Relaxed structures from a DFT study of TiI3 adsorbed on Al-terminated γ-TiAl(110)

They can include metastable forms and reference structures, such as a clean host or a free molecule. Learned potentials proposed many of the starting structures, and made any amorphous part.

A slab (Al48I3Ti37), relaxed in rev-vdW-DF2 with the first 48 atoms held:
88
Lattice="12.1905 0 0 -4.0635 11.2331 0 0 0 25" pbc="T T F"
Al 0 1.404 6
Al 4.064 1.404 6
Al 8.127 1.404 6
Al 0 4.212 6
Al 4.064 4.212 6
Al 8.127 4.212 6
Al 0 7.021 6
Al 4.064 7.021 6
Al 8.127 7.021 6
Al 0 9.829 6
Al 4.064 9.829 6
Al 8.127 9.829 6
Ti 2.032 0 7.404
Ti 6.095 0 7.404
Ti 10.159 0 7.404
Ti 2.032 2.808 7.404
Ti 6.095 2.808 7.404
Ti 10.159 2.808 7.404
Ti -2.032 5.617 7.404
Ti 2.032 5.617 7.404
Ti 6.095 5.617 7.404
Ti -2.032 8.425 7.404
Ti 2.032 8.425 7.404
Ti 6.095 8.425 7.404
Al 0 1.404 8.808
Al 4.064 1.404 8.808
Al 8.127 1.404 8.808
Al 0 4.212 8.808
Al 4.064 4.212 8.808
Al 8.127 4.212 8.808
Al 0 7.021 8.808
Al 4.064 7.021 8.808
Al 8.127 7.021 8.808
Al 0 9.829 8.808
Al 4.064 9.829 8.808
Al 8.127 9.829 8.808
Ti 2.032 0 10.212
Ti 6.095 0 10.212
Ti 10.159 0 10.212
Ti 2.032 2.808 10.212
Ti 6.095 2.808 10.212
Ti 10.159 2.808 10.212
Ti -2.032 5.617 10.212
Ti 2.032 5.617 10.212
Ti 6.095 5.617 10.212
Ti -2.032 8.425 10.212
Ti 2.032 8.425 10.212
Ti 6.095 8.425 10.212
Al -0.004 1.407 11.638
Al 4.068 1.386 11.614
Al 8.124 1.416 11.633
Al -0.002 4.207 11.639
Al 4.07 4.227 11.613
Al 8.124 4.205 11.637
Al -0.007 7.006 11.641
Al 4.068 7.032 11.629
Al 8.129 7.022 11.629
Al -0.003 9.817 11.631
Al 4.066 9.835 11.625
Al 8.126 9.839 11.639
Ti 2.047 0.001 13.041
Ti 2.122 2.807 13.002
Ti 6.032 2.807 13.018
Ti 2.05 5.61 13.037
Ti 6.093 5.624 13.032
Ti 2.035 8.42 13.036
Ti 6.097 8.452 13.041
Ti 2.033 11.228 13.039
Ti 10.168 0.042 13.08
Ti 10.168 5.58 13.102
Ti -2.036 8.403 13.052
Ti 10.144 2.818 13.151
Al 8.098 7.038 14.345
Al 4.04 9.82 14.343
Al 0.078 1.412 14.369
Al 4.072 1.391 14.373
Al 8.019 1.407 14.427
Al 0.104 4.204 14.444
Al 4.073 4.226 14.376
Al 8.005 4.212 14.449
Al 0.011 7.01 14.368
Al 4.075 7.025 14.357
Al 0.006 9.818 14.358
Al 8.14 9.84 14.371
Ti 10.101 2.826 15.83
I 8.914 0.748 17.124
I 8.611 4.776 17.137
I 0.236 3.399 17.205

A slab (Al48I3Ti37, net moment 0.2 μB), relaxed in rev-vdW-DF2 with the first 48 atoms held:
88
Lattice="12.1905 0 0 -4.0635 11.2331 0 0 0 25" pbc="T T F"
Al 0 1.404 6
Al 4.064 1.404 6
Al 8.127 1.404 6
Al 0 4.212 6
Al 4.064 4.212 6
Al 8.127 4.212 6
Al 0 7.021 6
Al 4.064 7.021 6
Al 8.127 7.021 6
Al 0 9.829 6
Al 4.064 9.829 6
Al 8.127 9.829 6
Ti 2.032 0 7.404
Ti 6.095 0 7.404
Ti 10.159 0 7.404
Ti 2.032 2.808 7.404
Ti 6.095 2.808 7.404
Ti 10.159 2.808 7.404
Ti -2.032 5.617 7.404
Ti 2.032 5.617 7.404
Ti 6.095 5.617 7.404
Ti -2.032 8.425 7.404
Ti 2.032 8.425 7.404
Ti 6.095 8.425 7.404
Al 0 1.404 8.808
Al 4.064 1.404 8.808
Al 8.127 1.404 8.808
Al 0 4.212 8.808
Al 4.064 4.212 8.808
Al 8.127 4.212 8.808
Al 0 7.021 8.808
Al 4.064 7.021 8.808
Al 8.127 7.021 8.808
Al 0 9.829 8.808
Al 4.064 9.829 8.808
Al 8.127 9.829 8.808
Ti 2.032 0 10.212
Ti 6.095 0 10.212
Ti 10.159 0 10.212
Ti 2.032 2.808 10.212
Ti 6.095 2.808 10.212
Ti 10.159 2.808 10.212
Ti -2.032 5.617 10.212
Ti 2.032 5.617 10.212
Ti 6.095 5.617 10.212
Ti -2.032 8.425 10.212
Ti 2.032 8.425 10.212
Ti 6.095 8.425 10.212
Al 0 1.397 11.64
Al 4.066 1.397 11.637
Al 8.122 1.42 11.613
Al 0.001 4.201 11.64
Al 4.06 4.208 11.628
Al 8.13 4.225 11.629
Al 0 7.019 11.627
Al 4.059 7.009 11.633
Al 8.134 7.037 11.638
Al 0.006 9.839 11.633
Al 4.056 9.811 11.614
Al 8.133 9.833 11.64
Ti 6.155 -0.001 13.017
Ti 6.101 2.815 13.035
Ti 10.143 2.804 13.038
Ti -2.03 5.637 13.042
Ti 2.024 5.588 13.046
Ti 6.101 5.625 13.041
Ti 2.024 8.415 13.039
Ti 6.079 8.434 13.041
Ti 6.002 11.232 13.005
Ti 2.054 0.009 13.149
Ti 2.014 2.768 13.098
Ti -2.03 8.464 13.079
Al 4.088 4.224 14.341
Al 0.023 7.003 14.349
Al -0.108 1.395 14.446
Al 8.12 1.417 14.376
Al -0.018 4.202 14.371
Al 8.129 4.221 14.36
Al 4.051 7.015 14.356
Al 8.122 7.037 14.369
Al 0.111 9.827 14.43
Al 4.048 9.816 14.375
Al 8.057 9.838 14.371
Al 4.183 1.403 14.455
Ti 2.088 0.019 15.83
I 3.575 1.982 17.137
I -0.772 9.181 17.128
I 11.959 0.633 17.208

A slab (Al48I3Ti37), relaxed in rev-vdW-DF2 with the first 48 atoms held:
88
Lattice="12.1905 0 0 -4.0635 11.2331 0 0 0 25" pbc="T T F"
Al 0 1.404 6
Al 4.064 1.404 6
Al 8.127 1.404 6
Al 0 4.212 6
Al 4.064 4.212 6
Al 8.127 4.212 6
Al 0 7.021 6
Al 4.064 7.021 6
Al 8.127 7.021 6
Al 0 9.829 6
Al 4.064 9.829 6
Al 8.127 9.829 6
Ti 2.032 0 7.404
Ti 6.095 0 7.404
Ti 10.159 0 7.404
Ti 2.032 2.808 7.404
Ti 6.095 2.808 7.404
Ti 10.159 2.808 7.404
Ti -2.032 5.617 7.404
Ti 2.032 5.617 7.404
Ti 6.095 5.617 7.404
Ti -2.032 8.425 7.404
Ti 2.032 8.425 7.404
Ti 6.095 8.425 7.404
Al 0 1.404 8.808
Al 4.064 1.404 8.808
Al 8.127 1.404 8.808
Al 0 4.212 8.808
Al 4.064 4.212 8.808
Al 8.127 4.212 8.808
Al 0 7.021 8.808
Al 4.064 7.021 8.808
Al 8.127 7.021 8.808
Al 0 9.829 8.808
Al 4.064 9.829 8.808
Al 8.127 9.829 8.808
Ti 2.032 0 10.212
Ti 6.095 0 10.212
Ti 10.159 0 10.212
Ti 2.032 2.808 10.212
Ti 6.095 2.808 10.212
Ti 10.159 2.808 10.212
Ti -2.032 5.617 10.212
Ti 2.032 5.617 10.212
Ti 6.095 5.617 10.212
Ti -2.032 8.425 10.212
Ti 2.032 8.425 10.212
Ti 6.095 8.425 10.212
Al 0 1.402 11.627
Al 4.059 1.393 11.632
Al 8.134 1.421 11.638
Al 0.006 4.223 11.633
Al 4.055 4.196 11.614
Al 8.133 4.216 11.638
Al 0.002 7.013 11.636
Al 4.059 7.037 11.613
Al 8.127 7.015 11.639
Al -0.003 9.825 11.628
Al 4.067 9.842 11.629
Al 8.128 9.818 11.64
Ti 6.099 0.009 13.04
Ti 10.16 0.022 13.043
Ti 2.025 2.798 13.039
Ti 6.076 2.817 13.04
Ti 2.091 5.616 13.017
Ti 6.002 5.616 13.004
Ti 2.039 8.432 13.034
Ti 6.079 8.422 13.038
Ti -2.038 11.204 13.046
Ti 10.159 2.848 13.083
Ti -2.05 8.385 13.098
Ti -2.011 5.625 13.151
Al 0.025 1.387 14.349
Al 0.025 9.84 14.339
Al 4.051 1.398 14.357
Al 8.12 1.421 14.369
Al 0.112 4.212 14.432
Al 4.048 4.2 14.374
Al 8.052 4.221 14.368
Al 0.12 7.021 14.447
Al 4.056 7.034 14.375
Al 8.022 7.011 14.442
Al 4.064 9.839 14.359
Al 8.109 9.819 14.372
Ti -1.972 5.636 15.829
I -0.763 3.572 17.133
I -0.509 7.604 17.131
I 7.883 6.175 17.201
